Relaxed structures from a DFT study of La on W's site in free-standing monolayer 2H-WSe2

They can include metastable forms and reference structures, such as a clean host or a free molecule. Learned potentials proposed many of the starting structures, and made any amorphous part.

A slab (LaSe72W35, net moment 3 μB), relaxed in HSE06:
108
Lattice="19.7233 0 0 -9.8616 17.0809 0 0 0 19" pbc="T T F"
Se -0.001 2.23 7.749
Se -7.93 15.965 7.749
Se 6.583 1.901 7.839
Se 9.863 1.902 7.838
Se 13.141 1.901 7.842
Se 4.939 4.749 7.838
Se 8.222 4.746 7.84
Se 11.503 4.745 7.841
Se 14.785 4.748 7.841
Se -1.672 4.871 7.816
Se 1.671 4.871 7.814
Se -3.296 7.622 7.833
Se 0 7.64 7.834
Se 3.297 7.623 7.831
Se 6.58 7.589 7.836
Se 9.862 7.588 7.84
Se 13.145 7.588 7.838
Se -4.908 10.414 7.833
Se -1.634 10.443 7.832
Se 1.636 10.443 7.832
Se 4.909 10.415 7.833
Se 8.218 10.429 7.84
Se 11.506 10.429 7.84
Se -6.479 13.197 7.815
Se 6.479 13.198 7.817
Se -3.244 13.26 7.835
Se 0.001 13.275 7.832
Se 3.245 13.261 7.836
Se 7.929 15.965 7.752
Se -4.807 16.092 7.815
Se -1.611 16.123 7.833
Se 1.613 16.123 7.835
Se 4.807 16.092 7.818
Se 3.264 1.883 7.88
Se 16.46 1.883 7.883
Se 9.862 13.312 7.883
La 0 0 9.497
W 9.862 0.003 9.503
W 8.223 2.848 9.501
W 11.501 2.848 9.503
W 4.938 2.85 9.499
W 14.786 2.85 9.503
W -1.664 3.037 9.501
W 1.664 3.037 9.499
W -3.308 5.745 9.502
W 3.309 5.744 9.5
W 6.579 5.696 9.5
W 9.862 5.693 9.502
W 13.145 5.696 9.503
W 0 5.762 9.501
W 4.934 8.538 9.501
W 8.218 8.535 9.502
W 11.507 8.535 9.502
W 14.79 8.538 9.503
W -1.648 8.564 9.502
W 1.649 8.564 9.502
W -6.54 11.343 9.502
W 6.541 11.342 9.503
W -3.268 11.371 9.502
W 0.001 11.387 9.503
W 3.269 11.371 9.503
W 9.862 11.379 9.502
W -8.063 14.121 9.501
W 8.064 14.121 9.503
W -4.871 14.199 9.501
W -1.62 14.225 9.503
W 1.621 14.225 9.504
W 4.871 14.199 9.504
W -6.399 17.003 9.499
W 6.4 17.003 9.503
W -3.232 17.073 9.501
W 3.232 17.073 9.504
Se 3.263 1.884 11.118
Se 16.461 1.884 11.121
Se 9.863 13.313 11.121
Se 6.582 1.902 11.162
Se 9.861 1.903 11.168
Se 13.142 1.902 11.166
Se 0.001 2.227 11.249
Se 4.938 4.748 11.162
Se 8.221 4.746 11.163
Se 11.502 4.746 11.164
Se 14.786 4.749 11.165
Se -1.67 4.87 11.187
Se 1.672 4.869 11.186
Se -3.296 7.622 11.172
Se 0.001 7.639 11.169
Se 3.297 7.621 11.17
Se 6.579 7.588 11.166
Se 9.862 7.588 11.164
Se 13.144 7.588 11.168
Se -4.908 10.415 11.172
Se -1.635 10.442 11.174
Se 1.636 10.442 11.174
Se 4.909 10.414 11.172
Se 8.219 10.429 11.164
Se 11.506 10.429 11.164
Se -6.479 13.199 11.187
Se 6.48 13.197 11.189
Se -3.245 13.261 11.17
Se 0 13.275 11.174
Se 3.246 13.26 11.172
Se -7.932 15.967 11.248
Se -4.808 16.093 11.187
Se -1.613 16.124 11.172
Se 1.612 16.124 11.174
Se 4.809 16.093 11.19
Se 7.934 15.967 11.251

A slab (LaSe72W35, net moment 1 μB), relaxed in HSE06:
108
Lattice="19.7233 0 0 -9.8616 17.0809 0 0 0 19" pbc="T T F"
Se 6.582 1.903 7.841
Se 9.861 1.904 7.838
Se 13.139 1.903 7.84
Se -0.002 2.23 7.754
Se 4.938 4.75 7.841
Se 8.22 4.747 7.841
Se 11.501 4.747 7.841
Se 14.783 4.751 7.84
Se -1.674 4.872 7.818
Se 1.671 4.871 7.817
Se -3.297 7.624 7.833
Se 0 7.64 7.835
Se 3.296 7.623 7.833
Se 6.579 7.589 7.838
Se 9.861 7.589 7.841
Se 13.143 7.589 7.838
Se -4.908 10.414 7.833
Se -1.635 10.443 7.832
Se 1.635 10.443 7.832
Se 4.908 10.415 7.833
Se 8.218 10.43 7.841
Se 11.505 10.43 7.841
Se -6.477 13.196 7.816
Se 6.479 13.198 7.817
Se -3.244 13.26 7.835
Se 0 13.275 7.832
Se 3.245 13.261 7.835
Se -7.926 15.964 7.754
Se 7.93 15.968 7.754
Se -4.804 16.092 7.816
Se -1.611 16.124 7.833
Se 1.611 16.124 7.832
Se 4.806 16.095 7.818
Se 3.264 1.884 7.882
Se 16.455 1.887 7.88
Se 9.863 13.313 7.882
La 0.003 -0.002 9.497
W 9.861 0.004 9.503
W 8.222 2.849 9.503
W 11.499 2.85 9.502
W 4.937 2.851 9.503
W 14.784 2.852 9.502
W -1.668 3.035 9.501
W 1.663 3.036 9.502
W -3.311 5.747 9.502
W 3.309 5.745 9.503
W 6.578 5.697 9.503
W 9.861 5.694 9.503
W 13.143 5.698 9.502
W 0 5.763 9.502
W 4.933 8.539 9.503
W 8.217 8.536 9.503
W 11.506 8.536 9.503
W 14.789 8.539 9.503
W -1.648 8.565 9.503
W 1.648 8.565 9.503
W -6.54 11.342 9.502
W 6.54 11.343 9.502
W -3.268 11.371 9.503
W 0 11.387 9.503
W 3.269 11.372 9.503
W 9.862 11.38 9.502
W -8.062 14.119 9.501
W 8.064 14.122 9.501
W -4.87 14.199 9.502
W -1.62 14.226 9.503
W 1.621 14.226 9.502
W 4.87 14.2 9.502
W -6.396 17.003 9.501
W 6.399 17.008 9.501
W -3.23 17.074 9.503
W 3.229 17.075 9.502
Se 3.263 1.883 11.121
Se 16.456 1.886 11.122
Se 9.862 13.313 11.121
Se 6.582 1.903 11.164
Se 9.861 1.904 11.167
Se 13.139 1.903 11.164
Se -0.002 2.226 11.246
Se 4.938 4.749 11.165
Se 8.22 4.747 11.165
Se 11.501 4.747 11.165
Se 14.783 4.75 11.164
Se -1.674 4.871 11.186
Se 1.671 4.87 11.188
Se -3.297 7.624 11.173
Se 0 7.64 11.171
Se 3.296 7.623 11.173
Se 6.579 7.589 11.168
Se 9.861 7.589 11.165
Se 13.143 7.589 11.167
Se -4.908 10.415 11.172
Se -1.635 10.443 11.174
Se 1.636 10.443 11.174
Se 4.908 10.415 11.172
Se 8.218 10.43 11.164
Se 11.505 10.43 11.164
Se -6.478 13.197 11.188
Se 6.479 13.199 11.187
Se -3.244 13.261 11.17
Se 0.001 13.276 11.174
Se 3.245 13.261 11.17
Se -7.929 15.966 11.246
Se 7.933 15.97 11.246
Se -4.806 16.093 11.188
Se -1.611 16.124 11.172
Se 1.611 16.125 11.172
Se 4.807 16.095 11.186

A slab (LaSe72W35, charge +2, net moment 1 μB), relaxed in HSE06:
108
Lattice="19.7233 0 0 -9.8616 17.0809 0 0 0 19" pbc="T T F"
Se 6.582 1.903 7.844
Se 9.863 1.904 7.834
Se 13.142 1.904 7.844
Se 0.001 2.273 7.79
Se 4.942 4.745 7.844
Se 8.223 4.746 7.845
Se 11.502 4.746 7.845
Se 14.783 4.745 7.843
Se -1.675 4.909 7.799
Se 1.677 4.908 7.798
Se -3.303 7.627 7.84
Se 3.305 7.627 7.84
Se 6.583 7.587 7.836
Se 9.863 7.584 7.842
Se 13.142 7.587 7.836
Se 0.001 7.654 7.84
Se -4.909 10.411 7.834
Se -1.634 10.445 7.832
Se 1.636 10.445 7.832
Se 4.911 10.412 7.834
Se 8.218 10.421 7.843
Se 11.507 10.421 7.843
Se -6.474 13.188 7.817
Se 6.476 13.188 7.817
Se -3.24 13.254 7.841
Se 0.001 13.273 7.831
Se 3.242 13.254 7.84
Se -7.904 15.954 7.776
Se 7.908 15.956 7.776
Se -4.78 16.078 7.799
Se -1.608 16.125 7.84
Se 1.61 16.125 7.84
Se 4.782 16.079 7.8
Se 3.239 1.87 7.895
Se 16.485 1.871 7.894
Se 9.863 13.296 7.873
W 9.863 0.014 9.508
W 4.932 2.845 9.506
W 8.227 2.843 9.507
W 11.498 2.843 9.507
W 14.792 2.845 9.506
W -1.67 3.106 9.503
W 1.672 3.106 9.504
W -3.306 5.737 9.507
W 3.308 5.737 9.507
W 6.575 5.698 9.507
W 9.863 5.693 9.507
W 13.149 5.698 9.507
W 0.001 5.766 9.506
W 4.946 8.539 9.508
W 8.218 8.528 9.507
W 11.507 8.528 9.507
W 14.779 8.539 9.508
W -1.651 8.572 9.508
W 1.653 8.572 9.508
W -6.539 11.338 9.507
W 6.541 11.339 9.507
W -3.268 11.364 9.508
W 0.001 11.387 9.508
W 3.27 11.364 9.508
W 9.863 11.372 9.506
W -8.07 14.098 9.503
W 8.073 14.098 9.503
W -4.869 14.203 9.506
W -1.614 14.222 9.508
W 1.616 14.222 9.508
W 4.871 14.203 9.506
W -6.347 16.97 9.504
W 6.35 16.97 9.504
W -3.242 17.074 9.507
W 3.244 17.074 9.507
La 9.865 17.068 9.489
Se 3.237 1.869 11.115
Se 16.487 1.87 11.114
Se 9.863 13.298 11.135
Se 6.581 1.903 11.169
Se 9.863 1.904 11.181
Se 13.144 1.904 11.17
Se 0.001 2.263 11.21
Se 4.941 4.744 11.17
Se 8.223 4.745 11.169
Se 11.503 4.746 11.17
Se 14.784 4.744 11.17
Se -1.674 4.905 11.213
Se 1.676 4.904 11.213
Se -3.303 7.626 11.175
Se 3.305 7.626 11.175
Se 6.584 7.587 11.179
Se 9.863 7.584 11.173
Se 13.142 7.586 11.179
Se 0.001 7.652 11.174
Se -4.909 10.412 11.181
Se -1.635 10.445 11.184
Se 1.637 10.445 11.184
Se 4.912 10.412 11.181
Se 8.219 10.422 11.17
Se 11.506 10.422 11.17
Se -6.477 13.19 11.194
Se 6.479 13.191 11.194
Se -3.241 13.255 11.174
Se 0.001 13.273 11.185
Se 3.244 13.255 11.174
Se -7.913 15.96 11.224
Se 7.917 15.961 11.224
Se -4.784 16.079 11.213
Se -1.609 16.126 11.175
Se 1.611 16.126 11.175
Se 4.786 16.08 11.212

A slab (LaSe72W35, charge -1, net moment 2 μB), relaxed in r2SCAN+rVV10:
108
Lattice="19.7951 0 0 -9.8975 17.143 0 0 0 19" pbc="T T F"
Se 0.005 2.203 7.75
Se -7.984 16.039 7.748
Se 7.949 16.014 7.738
Se 6.615 1.906 7.835
Se 9.901 1.906 7.832
Se 13.195 1.904 7.835
Se 4.962 4.769 7.835
Se 8.256 4.762 7.832
Se 11.549 4.76 7.835
Se 14.845 4.759 7.834
Se -1.672 4.877 7.812
Se 1.682 4.853 7.829
Se -3.304 7.645 7.827
Se 3.306 7.642 7.822
Se 6.605 7.615 7.832
Se 9.9 7.615 7.835
Se 13.196 7.614 7.832
Se 0.004 7.656 7.828
Se 4.923 10.446 7.826
Se -4.925 10.453 7.827
Se -1.642 10.476 7.825
Se 1.639 10.474 7.825
Se 8.25 10.469 7.834
Se 11.548 10.47 7.834
Se -6.506 13.25 7.812
Se 6.496 13.238 7.809
Se -3.261 13.312 7.827
Se -0.004 13.319 7.825
Se 3.252 13.302 7.827
Se 4.818 16.143 7.809
Se -4.85 16.166 7.829
Se -1.623 16.178 7.822
Se 1.614 16.177 7.826
Se 3.31 1.906 7.851
Se 16.53 1.88 7.88
Se 9.897 13.37 7.881
W 4.961 2.86 9.498
W 8.259 2.861 9.498
W 11.548 2.854 9.499
W 14.848 2.853 9.499
W -1.647 3.033 9.499
W 1.702 2.976 9.499
W 6.611 5.716 9.498
W 9.901 5.712 9.498
W 13.198 5.713 9.499
W -3.316 5.759 9.499
W -0.001 5.775 9.499
W 3.324 5.768 9.498
W -4.948 8.568 9.499
W -1.649 8.59 9.499
W 1.656 8.587 9.499
W 4.946 8.564 9.498
W 8.249 8.568 9.498
W 11.551 8.567 9.499
W -6.564 11.384 9.498
W -3.279 11.414 9.499
W -0.002 11.423 9.499
W 3.277 11.407 9.499
W 6.56 11.377 9.499
W 9.899 11.426 9.499
W -8.09 14.195 9.499
W -4.893 14.248 9.498
W 4.882 14.243 9.499
W 8.081 14.169 9.499
W -1.629 14.277 9.499
W 1.623 14.271 9.499
W -6.466 17.123 9.499
W -3.237 17.131 9.498
W -0.005 17.139 9.499
W 3.239 17.129 9.499
W 6.417 17.051 9.499
La 9.876 17.125 9.501
Se 3.31 1.907 11.146
Se 16.53 1.881 11.118
Se 9.898 13.37 11.117
Se 6.615 1.906 11.161
Se 9.901 1.906 11.165
Se 13.195 1.904 11.163
Se 0.005 2.205 11.25
Se 4.962 4.769 11.161
Se 8.256 4.762 11.165
Se 11.549 4.76 11.162
Se 14.845 4.759 11.163
Se -1.672 4.877 11.186
Se 1.682 4.854 11.168
Se -3.304 7.645 11.17
Se 3.306 7.642 11.175
Se 6.605 7.615 11.164
Se 9.9 7.615 11.162
Se 13.195 7.614 11.165
Se 0.004 7.656 11.17
Se 4.923 10.445 11.171
Se -4.925 10.453 11.17
Se -1.642 10.476 11.172
Se 1.639 10.474 11.172
Se 8.25 10.469 11.163
Se 11.548 10.47 11.163
Se -6.506 13.25 11.185
Se 6.496 13.237 11.188
Se -3.261 13.312 11.17
Se -0.004 13.319 11.172
Se 3.252 13.302 11.17
Se 4.818 16.143 11.189
Se -4.849 16.166 11.168
Se -1.623 16.178 11.175
Se 1.614 16.177 11.171
Se -7.982 16.038 11.251
Se 7.947 16.013 11.262

A slab (LaSe72W35, charge -1), relaxed in r2SCAN+rVV10:
108
Lattice="19.7951 0 0 -9.8975 17.143 0 0 0 19" pbc="T T F"
Se 6.609 1.906 7.836
Se 9.898 1.906 7.834
Se 13.187 1.906 7.836
Se 0 2.234 7.778
Se 4.958 4.765 7.836
Se 8.252 4.76 7.834
Se 11.544 4.76 7.834
Se 14.837 4.765 7.836
Se -1.684 4.889 7.824
Se 1.684 4.889 7.824
Se 6.603 7.613 7.834
Se 9.898 7.611 7.834
Se 13.193 7.613 7.834
Se -3.307 7.652 7.824
Se 0 7.667 7.827
Se 3.308 7.652 7.824
Se -4.921 10.448 7.824
Se 4.922 10.448 7.824
Se -1.64 10.478 7.826
Se 1.641 10.478 7.826
Se 8.247 10.461 7.836
Se 11.549 10.461 7.836
Se -6.503 13.235 7.824
Se 6.504 13.235 7.824
Se -3.255 13.304 7.827
Se 0 13.319 7.826
Se 3.255 13.304 7.827
Se -7.96 16.021 7.778
Se 7.961 16.021 7.778
Se -4.819 16.152 7.824
Se -1.614 16.176 7.824
Se 1.614 16.176 7.824
Se 4.819 16.152 7.823
Se 3.288 1.895 7.87
Se 16.507 1.895 7.87
Se 9.898 13.342 7.87
W 4.953 2.856 9.5
W 8.253 2.858 9.5
W 11.542 2.858 9.5
W 14.843 2.856 9.5
W -1.677 3.025 9.5
W 1.678 3.025 9.5
W 6.605 5.713 9.5
W 9.898 5.711 9.5
W 13.191 5.713 9.5
W -3.328 5.777 9.5
W 0 5.791 9.5
W 3.328 5.777 9.5
W -4.947 8.569 9.5
W -1.653 8.593 9.5
W 1.653 8.593 9.5
W 4.947 8.569 9.5
W 8.249 8.561 9.5
W 11.546 8.561 9.5
W -6.555 11.367 9.5
W -3.279 11.409 9.5
W 0 11.425 9.5
W 3.279 11.409 9.5
W 6.556 11.367 9.5
W 9.898 11.42 9.5
W -8.114 14.173 9.5
W -4.88 14.243 9.5
W 4.88 14.243 9.5
W 8.115 14.173 9.5
W -1.625 14.273 9.5
W 1.626 14.273 9.5
W -6.436 17.078 9.5
W -3.227 17.131 9.5
W 0 17.137 9.5
W 3.228 17.131 9.5
W 6.437 17.077 9.5
La 9.898 17.139 9.5
Se 3.289 1.895 11.13
Se 16.507 1.895 11.13
Se 9.898 13.342 11.131
Se 6.609 1.906 11.164
Se 9.898 1.906 11.166
Se 13.187 1.906 11.164
Se 0 2.233 11.222
Se 4.958 4.765 11.164
Se 8.252 4.76 11.166
Se 11.544 4.76 11.165
Se 14.837 4.765 11.164
Se -1.684 4.889 11.177
Se 1.684 4.889 11.177
Se 6.603 7.613 11.166
Se 9.898 7.611 11.166
Se 13.193 7.613 11.166
Se -3.307 7.652 11.176
Se 0 7.667 11.173
Se 3.307 7.652 11.176
Se -4.921 10.448 11.176
Se 4.921 10.448 11.176
Se -1.64 10.478 11.174
Se 1.64 10.478 11.174
Se 8.247 10.461 11.164
Se 11.549 10.461 11.164
Se -6.503 13.235 11.177
Se 6.503 13.235 11.177
Se -3.255 13.304 11.173
Se 0 13.319 11.174
Se 3.255 13.304 11.173
Se -7.96 16.021 11.222
Se 7.961 16.021 11.222
Se -4.818 16.152 11.177
Se -1.614 16.176 11.176
Se 1.614 16.176 11.176
Se 4.819 16.152 11.177

A slab (LaSe72W35, charge -1, net moment 2 μB), relaxed in HSE06:
108
Lattice="19.7233 0 0 -9.8616 17.0809 0 0 0 19" pbc="T T F"
Se 0.003 2.203 7.747
Se -7.951 15.981 7.746
Se 7.917 15.959 7.742
Se 6.592 1.902 7.84
Se 9.865 1.902 7.837
Se 13.146 1.899 7.839
Se 8.226 4.749 7.836
Se 11.506 4.746 7.839
Se 14.789 4.746 7.839
Se 1.673 4.835 7.833
Se 4.943 4.757 7.839
Se -1.667 4.864 7.815
Se -3.293 7.621 7.831
Se 0.003 7.631 7.831
Se 3.292 7.617 7.826
Se 6.579 7.591 7.837
Se 9.864 7.591 7.839
Se 13.147 7.59 7.836
Se -4.908 10.419 7.832
Se -1.637 10.442 7.829
Se 1.632 10.439 7.83
Se 4.903 10.411 7.83
Se 8.218 10.435 7.838
Se 11.505 10.435 7.838
Se -6.482 13.205 7.814
Se 6.47 13.194 7.813
Se -3.251 13.268 7.832
Se -0.005 13.274 7.83
Se 3.239 13.257 7.831
Se -4.837 16.112 7.833
Se -1.619 16.123 7.827
Se 1.607 16.121 7.831
Se 4.8 16.088 7.815
Se 3.301 1.905 7.853
Se 16.469 1.878 7.888
Se 9.862 13.325 7.887
W 11.506 2.847 9.5
W 14.79 2.848 9.5
W 4.945 2.855 9.498
W 8.229 2.854 9.499
W -1.641 3.029 9.499
W 1.7 2.963 9.499
W -3.306 5.743 9.499
W 3.309 5.75 9.499
W 6.587 5.699 9.499
W 9.864 5.695 9.499
W 13.149 5.696 9.5
W -0.003 5.756 9.499
W -4.931 8.54 9.499
W 4.927 8.535 9.499
W 8.218 8.541 9.499
W 11.508 8.539 9.499
W -1.644 8.562 9.499
W 1.649 8.559 9.499
W -6.541 11.347 9.499
W 6.535 11.34 9.499
W -3.268 11.376 9.499
W -0.003 11.385 9.499
W 3.264 11.369 9.499
W 9.862 11.385 9.499
W -8.057 14.145 9.499
W 8.049 14.121 9.5
W -4.878 14.199 9.499
W -1.624 14.228 9.499
W 1.617 14.222 9.5
W 4.862 14.193 9.5
W 6.392 16.992 9.501
W -6.445 17.071 9.498
W -3.227 17.072 9.499
W -0.006 17.079 9.5
W 3.226 17.07 9.501
La 9.849 17.072 9.499
Se 3.301 1.905 11.143
Se 16.47 1.879 11.112
Se 9.862 13.325 11.111
Se 6.591 1.902 11.158
Se 9.864 1.902 11.162
Se 13.145 1.9 11.161
Se 8.225 4.749 11.162
Se 11.506 4.746 11.16
Se 14.789 4.747 11.161
Se 1.674 4.835 11.164
Se 4.943 4.756 11.158
Se -1.667 4.864 11.184
Se -3.293 7.621 11.167
Se 0.004 7.631 11.167
Se 3.292 7.617 11.171
Se 6.579 7.591 11.161
Se 9.863 7.591 11.159
Se 13.147 7.59 11.162
Se -4.908 10.419 11.167
Se -1.637 10.442 11.169
Se 1.632 10.439 11.169
Se 4.904 10.411 11.168
Se 8.218 10.434 11.16
Se 11.505 10.435 11.16
Se -6.482 13.205 11.184
Se 6.471 13.193 11.186
Se -3.251 13.268 11.167
Se -0.005 13.274 11.169
Se 3.238 13.256 11.168
Se -4.837 16.113 11.164
Se -1.619 16.123 11.172
Se 1.606 16.121 11.169
Se 4.8 16.087 11.187
Se 0.003 2.203 11.251
Se -7.951 15.982 11.252
Se 7.919 15.958 11.258

A slab (LaSe72W35, charge -1), relaxed in HSE06:
108
Lattice="19.7233 0 0 -9.8616 17.0809 0 0 0 19" pbc="T T F"
Se 6.587 1.902 7.843
Se 9.862 1.902 7.842
Se 13.137 1.902 7.843
Se 0 2.238 7.785
Se 8.222 4.747 7.841
Se 11.501 4.746 7.841
Se 4.941 4.753 7.842
Se 14.782 4.752 7.843
Se -1.679 4.878 7.83
Se 1.679 4.876 7.83
Se -3.296 7.629 7.831
Se 0 7.643 7.834
Se 3.295 7.629 7.831
Se 6.578 7.589 7.842
Se 9.861 7.587 7.841
Se 13.145 7.589 7.842
Se -4.903 10.413 7.831
Se -1.635 10.444 7.834
Se 1.634 10.444 7.834
Se 4.902 10.413 7.831
Se 8.215 10.425 7.843
Se 11.507 10.425 7.843
Se -6.479 13.189 7.831
Se 6.478 13.188 7.831
Se -3.244 13.259 7.835
Se -0.001 13.274 7.834
Se 3.242 13.258 7.835
Se -7.922 15.96 7.78
Se 7.923 15.961 7.787
Se -4.8 16.097 7.83
Se -1.608 16.12 7.831
Se 1.607 16.12 7.832
Se 4.797 16.095 7.831
Se 3.281 1.893 7.874
Se 16.446 1.891 7.877
Se 9.862 13.292 7.875
W 14.786 2.85 9.503
W 4.937 2.851 9.502
W 8.224 2.852 9.504
W 11.5 2.851 9.504
W -1.67 3.02 9.502
W 1.673 3.015 9.501
W 6.581 5.696 9.504
W 9.861 5.693 9.504
W 13.142 5.696 9.504
W -3.317 5.761 9.503
W 0 5.775 9.503
W 3.316 5.761 9.503
W -4.929 8.542 9.504
W 4.928 8.542 9.504
W 8.219 8.533 9.504
W 11.503 8.532 9.504
W -1.647 8.566 9.504
W 1.647 8.566 9.504
W -6.531 11.329 9.504
W 6.53 11.328 9.504
W -3.268 11.371 9.504
W -0.001 11.387 9.505
W 3.267 11.371 9.505
W 9.861 11.379 9.503
W -8.088 14.123 9.502
W 8.087 14.123 9.503
W -4.862 14.194 9.503
W -1.621 14.224 9.504
W 1.619 14.224 9.505
W 4.86 14.193 9.504
W -6.413 17.022 9.501
W 6.41 17.015 9.503
La -9.856 17.077 9.497
W -3.215 17.071 9.503
W -0.001 17.078 9.504
W 3.214 17.072 9.504
Se 3.28 1.893 11.129
Se 16.447 1.892 11.127
Se 9.862 13.293 11.13
Se 6.586 1.902 11.163
Se 9.861 1.902 11.166
Se 13.137 1.902 11.164
Se 0 2.234 11.215
Se 8.222 4.747 11.166
Se 11.501 4.747 11.166
Se 4.94 4.752 11.163
Se 14.783 4.752 11.164
Se -1.679 4.877 11.176
Se 1.679 4.874 11.174
Se -3.296 7.628 11.177
Se 0 7.642 11.174
Se 3.295 7.628 11.177
Se 6.578 7.589 11.166
Se 9.861 7.587 11.167
Se 13.145 7.589 11.166
Se -4.904 10.413 11.177
Se -1.635 10.443 11.175
Se 1.634 10.443 11.175
Se 4.903 10.413 11.178
Se 8.216 10.425 11.164
Se 11.507 10.425 11.164
Se -6.481 13.191 11.175
Se 6.479 13.189 11.176
Se -3.245 13.26 11.174
Se -0.001 13.274 11.175
Se 3.243 13.259 11.174
Se -7.925 15.963 11.22
Se 7.927 15.964 11.214
Se -4.802 16.098 11.175
Se -1.609 16.12 11.177
Se 1.607 16.12 11.177
Se 4.798 16.096 11.177

A slab (LaSe72W35, charge -1), relaxed in HSE06:
108
Lattice="19.7233 0 0 -9.8616 17.0809 0 0 0 19" pbc="T T F"
Se 0.001 2.207 7.75
Se -7.949 15.979 7.75
Se 7.92 15.96 7.745
Se 6.591 1.902 7.84
Se 9.864 1.902 7.838
Se 13.144 1.9 7.839
Se 8.224 4.748 7.837
Se 11.505 4.746 7.84
Se 14.788 4.747 7.839
Se 1.673 4.837 7.833
Se 4.942 4.756 7.841
Se -1.669 4.866 7.816
Se -3.294 7.622 7.832
Se 0.003 7.632 7.832
Se 3.291 7.617 7.827
Se 6.579 7.591 7.838
Se 9.863 7.59 7.84
Se 13.146 7.59 7.837
Se -4.908 10.418 7.832
Se -1.637 10.442 7.83
Se 1.632 10.439 7.831
Se 4.903 10.411 7.831
Se 8.218 10.433 7.839
Se 11.505 10.434 7.839
Se -6.482 13.203 7.816
Se 6.471 13.193 7.815
Se -3.25 13.267 7.833
Se -0.005 13.274 7.831
Se 3.239 13.257 7.832
Se -4.835 16.11 7.833
Se -1.619 16.122 7.827
Se 1.606 16.121 7.831
Se 4.8 16.088 7.816
Se 3.299 1.904 7.855
Se 16.467 1.88 7.886
Se 9.862 13.321 7.886
W 11.505 2.847 9.5
W 14.79 2.849 9.5
W 4.944 2.854 9.499
W 8.228 2.854 9.5
W -1.645 3.03 9.5
W 1.698 2.967 9.499
W -3.308 5.745 9.5
W 6.586 5.699 9.5
W 9.863 5.694 9.5
W 13.148 5.696 9.5
W -0.004 5.758 9.5
W 3.308 5.75 9.5
W -4.931 8.54 9.5
W 4.926 8.536 9.5
W 8.218 8.54 9.5
W 11.507 8.538 9.5
W -1.644 8.562 9.5
W 1.649 8.56 9.5
W -6.541 11.345 9.5
W 6.535 11.338 9.5
W -3.269 11.375 9.5
W -0.003 11.385 9.5
W 3.264 11.369 9.5
W 9.862 11.384 9.5
W -8.059 14.141 9.5
W 8.053 14.121 9.5
W -4.877 14.199 9.5
W -1.624 14.228 9.5
W 1.617 14.223 9.5
W 4.862 14.193 9.5
W 6.394 16.995 9.5
W -6.443 17.068 9.499
W -3.227 17.071 9.5
W -0.006 17.079 9.5
W 3.225 17.071 9.501
La 9.851 17.074 9.499
Se 3.299 1.904 11.143
Se 16.467 1.881 11.114
Se 9.863 13.321 11.113
Se 6.59 1.902 11.159
Se 9.864 1.902 11.162
Se 13.144 1.9 11.161
Se 0.001 2.206 11.248
Se 8.224 4.748 11.163
Se 11.505 4.746 11.16
Se 14.788 4.747 11.161
Se 1.673 4.837 11.166
Se 4.942 4.756 11.159
Se -1.669 4.866 11.183
Se -3.293 7.622 11.168
Se 0.003 7.632 11.168
Se 3.292 7.617 11.173
Se 6.579 7.591 11.162
Se 9.863 7.59 11.16
Se 13.146 7.59 11.163
Se -4.908 10.418 11.168
Se -1.637 10.442 11.17
Se 1.632 10.439 11.17
Se 4.903 10.411 11.169
Se 8.218 10.433 11.161
Se 11.505 10.434 11.161
Se -6.482 13.203 11.184
Se 6.472 13.193 11.185
Se -3.251 13.267 11.168
Se -0.005 13.274 11.17
Se 3.239 13.257 11.169
Se -7.95 15.979 11.249
Se -4.836 16.111 11.166
Se -1.619 16.122 11.173
Se 1.606 16.121 11.169
Se 4.8 16.088 11.185
Se 7.921 15.96 11.255
